Relaxed structures from a DFT study of Mg substituting for Al at the Σ3 (112)[1-10] symmetric tilt grain boundary in CsCl-type RuAl

They can include metastable forms and reference structures, such as a clean host or a free molecule. Learned potentials proposed many of the starting structures, and made any amorphous part.

A slab (Al87MgRu88, net moment 10.6 μB), relaxed in r2SCAN with the first 24 atoms held:
176
Lattice="8.4373 5.1668 0 -8.4373 5.1668 0 0 0 38.54" pbc="T T F"
Al -1.054 2.571 17.3
Al 3.165 2.571 17.3
Al -1.054 7.738 17.3
Al 3.165 7.738 17.3
Ru -5.272 5.135 17.399
Ru -1.054 5.135 17.399
Ru 3.165 5.136 17.399
Ru 7.383 5.135 17.399
Al 1.055 0.956 18.665
Ru -3.163 3.521 18.657
Ru 1.055 3.522 18.657
Ru 5.274 3.521 18.657
Al -3.163 6.123 18.665
Al 1.055 6.123 18.665
Al 5.274 6.123 18.665
Ru 1.055 8.688 18.657
Ru -5.272 5.139 19.915
Ru -1.054 5.139 19.915
Ru 3.165 5.139 19.915
Ru 7.383 5.139 19.915
Al -1.054 2.576 20.02
Al 3.165 2.576 20.02
Al -1.054 7.743 20.02
Al 3.165 7.743 20.02
Al -3.165 2.477 6.499
Al 1.054 2.477 6.499
Ru -7.38 5.082 6.529
Ru -3.161 5.082 6.528
Ru 1.057 5.082 6.529
Ru 5.276 5.082 6.529
Al -3.165 7.644 6.5
Al 1.054 7.644 6.499
Ru -5.274 3.548 7.522
Ru -1.055 3.548 7.522
Ru 3.164 3.548 7.522
Ru -1.055 8.715 7.522
Al -1.052 0.948 7.648
Al -5.271 6.115 7.648
Al -1.052 6.115 7.648
Al 3.166 6.115 7.648
Ru 1.056 1.722 8.864
Al -3.163 4.295 8.901
Al 1.055 4.295 8.901
Al 5.274 4.295 8.901
Ru -3.162 6.889 8.864
Ru 1.056 6.889 8.864
Ru 5.275 6.889 8.864
Al 1.055 9.461 8.901
Al -1.053 2.615 10.022
Al 3.166 2.615 10.022
Al -1.053 7.782 10.022
Al 3.166 7.782 10.022
Ru -5.272 5.185 10.065
Ru -1.054 5.185 10.065
Ru 3.165 5.185 10.065
Ru 7.383 5.185 10.065
Al 1.056 0.852 11.297
Ru -3.163 3.433 11.286
Ru 1.055 3.433 11.286
Ru 5.274 3.433 11.286
Al -3.163 6.019 11.297
Al 1.056 6.019 11.297
Al 5.275 6.019 11.297
Ru 1.055 8.599 11.286
Ru -1.053 1.729 12.478
Al -5.273 4.315 12.492
Al -1.054 4.315 12.492
Al 3.164 4.315 12.492
Ru -5.272 6.896 12.478
Ru -1.053 6.896 12.478
Ru 3.165 6.896 12.478
Al -1.054 9.482 12.492
Al -3.163 2.566 13.734
Al 1.056 2.566 13.734
Ru -7.383 5.157 13.729
Ru -3.164 5.157 13.729
Ru 1.054 5.157 13.729
Ru 5.273 5.157 13.729
Al -3.163 7.733 13.734
Al 1.056 7.733 13.734
Al -1.056 0.875 14.909
Ru 3.164 3.45 14.921
Ru -5.273 3.45 14.921
Ru -1.054 3.45 14.921
Al -5.275 6.041 14.909
Al -1.056 6.041 14.909
Al 3.162 6.041 14.908
Ru -1.054 8.617 14.921
Al -3.164 4.267 16.141
Al 1.054 4.267 16.141
Al 5.273 4.267 16.141
Al 1.054 9.434 16.141
Ru 1.054 1.681 16.205
Ru -3.165 6.847 16.205
Ru 1.054 6.847 16.205
Ru 5.272 6.847 16.205
Ru 1.054 1.69 21.119
Ru -3.165 6.857 21.12
Ru 1.054 6.857 21.119
Ru 5.272 6.856 21.119
Al -3.164 4.277 21.177
Al 1.055 4.277 21.177
Al 5.273 4.277 21.177
Al 1.054 9.444 21.177
Al -1.056 0.877 22.4
Ru -5.273 3.457 22.394
Ru -1.055 3.457 22.394
Ru 3.164 3.457 22.396
Al -5.275 6.044 22.4
Al -1.056 6.044 22.4
Al 3.162 6.043 22.4
Ru -1.055 8.624 22.397
Al -3.164 2.585 23.59
Al 1.054 2.584 23.591
Ru -7.383 5.173 23.595
Ru -3.164 5.174 23.594
Ru 1.054 5.173 23.595
Ru 5.273 5.171 23.597
Al -3.164 7.752 23.596
Al 1.056 7.751 23.591
Ru -1.056 1.735 24.823
Al -5.271 4.318 24.819
Al -1.056 4.318 24.819
Al 3.164 4.319 24.826
Ru -5.273 6.902 24.824
Ru -1.053 6.902 24.824
Ru 3.166 6.901 24.823
Al -1.054 9.486 24.825
Al 1.05 0.862 26.033
Ru -3.163 3.444 26.046
Ru 1.053 3.445 26.046
Al -3.163 6.031 26.035
Al 1.062 6.029 26.034
Al 5.275 6.03 26.035
Ru 1.059 8.612 26.046
Ru 5.275 3.447 26.057
Al -1.052 2.584 27.249
Ru -5.275 5.166 27.246
Ru -1.05 5.166 27.247
Al 3.164 7.751 27.249
Al 3.16 2.591 27.251
Ru 3.172 5.163 27.259
Ru 7.378 5.163 27.258
Al -1.047 7.758 27.252
Ru 1.059 1.738 28.47
Al -3.162 4.348 28.497
Al 1.056 4.337 28.501
Ru -3.163 6.926 28.451
Ru 1.054 6.905 28.47
Ru 5.274 6.911 28.47
Al 1.057 9.504 28.501
Al 5.276 4.339 28.552
Al -1.048 0.86 29.631
Al -5.232 6.033 29.623
Al -1.093 6.033 29.624
Al 3.16 6.027 29.632
Ru -5.266 3.461 29.667
Ru -1.06 3.461 29.667
Ru 3.136 3.453 29.693
Ru -1.023 8.621 29.692
Al -3.163 2.701 30.867
Al 1.004 2.702 30.869
Al 1.108 7.868 30.87
Ru -3.164 5.229 31.024
Ru -7.344 5.303 31.018
Ru 1.017 5.303 31.019
Ru 5.274 5.357 31.078
Mg -3.161 7.84 31.053
Ru -1.082 1.62 32.005
Ru -5.416 6.743 32.026
Ru -0.907 6.742 32.027
Ru 3.194 6.787 32.006
Al -5.241 4.166 32.059
Al -1.089 4.166 32.06
Al 3.078 4.197 32.061
Al -0.969 9.363 32.06

A slab (Al87MgRu88, net moment 9.7 μB), relaxed in r2SCAN with the first 24 atoms held:
176
Lattice="8.4373 5.1668 0 -8.4373 5.1668 0 0 0 38.54" pbc="T T F"
Al -1.054 2.571 17.3
Al 3.165 2.571 17.3
Al -1.054 7.738 17.3
Al 3.165 7.738 17.3
Ru -5.272 5.135 17.399
Ru -1.054 5.135 17.399
Ru 3.165 5.136 17.399
Ru 7.383 5.135 17.399
Al 1.055 0.956 18.665
Ru -3.163 3.521 18.657
Ru 1.055 3.522 18.657
Ru 5.274 3.521 18.657
Al -3.163 6.123 18.665
Al 1.055 6.123 18.665
Al 5.274 6.123 18.665
Ru 1.055 8.688 18.657
Ru -5.272 5.139 19.915
Ru -1.054 5.139 19.915
Ru 3.165 5.139 19.915
Ru 7.383 5.139 19.915
Al -1.054 2.576 20.02
Al 3.165 2.576 20.02
Al -1.054 7.743 20.02
Al 3.165 7.743 20.02
Al 1.096 2.51 6.509
Ru -7.336 5.093 6.534
Ru 1.017 5.095 6.532
Al -3.163 7.511 6.485
Al 1.012 7.675 6.508
Ru -3.164 4.922 6.641
Ru 5.274 5.016 6.644
Ru -5.256 3.599 7.541
Ru -1.074 3.595 7.542
Ru 3.224 3.564 7.515
Ru -1.113 8.731 7.515
Al -0.966 0.982 7.632
Al 3.079 6.151 7.633
Al -5.266 6.14 7.665
Al -1.057 6.136 7.662
Ru 5.276 6.873 8.643
Ru 1.078 1.745 8.878
Al 1.068 4.307 8.897
Ru -3.162 6.861 8.873
Ru 1.034 6.912 8.878
Al 1.043 9.474 8.899
Al -3.162 4.281 8.982
Al 5.276 4.26 8.991
Al -1.063 2.605 10.021
Al 3.178 2.621 10.037
Ru 3.166 5.197 10.049
Al -1.065 7.789 10.037
Al 3.177 7.771 10.021
Ru -5.284 5.182 10.064
Ru -1.041 5.183 10.065
Ru 7.383 5.198 10.051
Al 5.275 6.032 11.237
Al 1.05 0.855 11.303
Ru -3.163 3.416 11.298
Ru 1.056 3.437 11.282
Ru 5.274 3.429 11.317
Al -3.162 6.009 11.305
Al 1.064 6.021 11.302
Ru 1.055 8.603 11.283
Ru -1.061 1.729 12.474
Al -5.277 4.314 12.492
Al -1.05 4.313 12.493
Al 3.157 4.319 12.486
Ru -5.272 6.894 12.48
Ru -1.053 6.893 12.479
Ru 3.174 6.896 12.474
Al -1.048 9.486 12.487
Al -3.162 2.562 13.743
Al 1.054 2.566 13.731
Ru -7.384 5.156 13.732
Ru -3.164 5.15 13.727
Ru 1.056 5.157 13.732
Ru 5.273 5.158 13.714
Al -3.162 7.725 13.747
Al 1.059 7.732 13.731
Al -1.059 0.874 14.907
Ru -5.274 3.449 14.922
Ru -1.052 3.449 14.923
Ru 3.164 3.451 14.92
Al -5.273 6.041 14.909
Al -1.058 6.041 14.909
Al 3.166 6.041 14.907
Ru -1.052 8.618 14.92
Al -3.164 4.266 16.141
Al 1.055 4.266 16.142
Al 5.273 4.269 16.134
Al 1.054 9.433 16.143
Ru 1.054 1.68 16.204
Ru -3.165 6.846 16.206
Ru 1.053 6.847 16.204
Ru 5.272 6.846 16.206
Ru 1.054 1.69 21.119
Ru -3.165 6.856 21.119
Ru 1.054 6.857 21.119
Ru 5.272 6.856 21.119
Al -3.164 4.276 21.176
Al 1.055 4.277 21.177
Al 5.273 4.277 21.177
Al 1.054 9.444 21.177
Al -1.056 0.877 22.401
Ru -5.274 3.457 22.394
Ru -1.055 3.457 22.394
Ru 3.164 3.458 22.395
Al -5.276 6.044 22.401
Al -1.055 6.044 22.401
Al 3.163 6.044 22.401
Ru -1.055 8.624 22.396
Al -3.163 2.583 23.591
Al 1.053 2.585 23.592
Ru -7.384 5.173 23.596
Ru -3.164 5.171 23.592
Ru 1.055 5.173 23.596
Ru 5.273 5.172 23.596
Al -3.164 7.75 23.593
Al 1.057 7.752 23.593
Ru -1.055 1.734 24.826
Al -5.273 4.317 24.818
Al -1.054 4.316 24.817
Al 3.164 4.318 24.825
Ru -5.275 6.903 24.824
Ru -1.051 6.903 24.824
Ru 3.167 6.901 24.826
Al -1.054 9.485 24.825
Al 1.052 0.863 26.036
Ru -3.163 3.443 26.048
Ru 1.054 3.444 26.05
Ru 5.274 3.443 26.049
Al -3.163 6.028 26.021
Al 1.06 6.03 26.035
Al 5.275 6.026 26.036
Ru 1.057 8.611 26.05
Ru -5.27 5.168 27.24
Ru -1.056 5.168 27.239
Al -1.054 2.588 27.256
Al 3.158 2.592 27.256
Ru 3.164 5.165 27.259
Ru 7.386 5.165 27.26
Al -1.047 7.758 27.256
Al 3.166 7.755 27.256
Ru -3.163 6.914 28.45
Ru 1.05 1.741 28.474
Al -3.162 4.342 28.504
Al 1.047 4.339 28.512
Al 5.275 4.333 28.506
Ru 1.061 6.908 28.474
Ru 5.274 6.91 28.469
Al 1.066 9.505 28.513
Al -1.054 0.862 29.649
Al -5.262 6.026 29.605
Al -1.064 6.027 29.603
Al 3.164 6.028 29.648
Ru -5.251 3.466 29.68
Ru -1.074 3.467 29.68
Ru 3.153 3.451 29.695
Ru -1.041 8.619 29.694
Al -3.161 2.642 30.901
Al 1.033 2.697 30.883
Al -3.162 7.845 30.859
Al 1.079 7.863 30.883
Ru 5.272 5.225 30.98
Ru -7.328 5.286 31.026
Ru -3.164 5.309 31.023
Ru 0.998 5.287 31.025
Ru -1.003 1.634 32.029
Ru -5.275 6.779 31.979
Ru -1.052 6.777 31.979
Ru 3.117 6.802 32.028
Al -5.24 4.154 32.082
Al -1.088 4.152 32.084
Al 3.137 4.234 32.06
Al -1.031 9.399 32.059
Mg 5.276 6.321 33.456
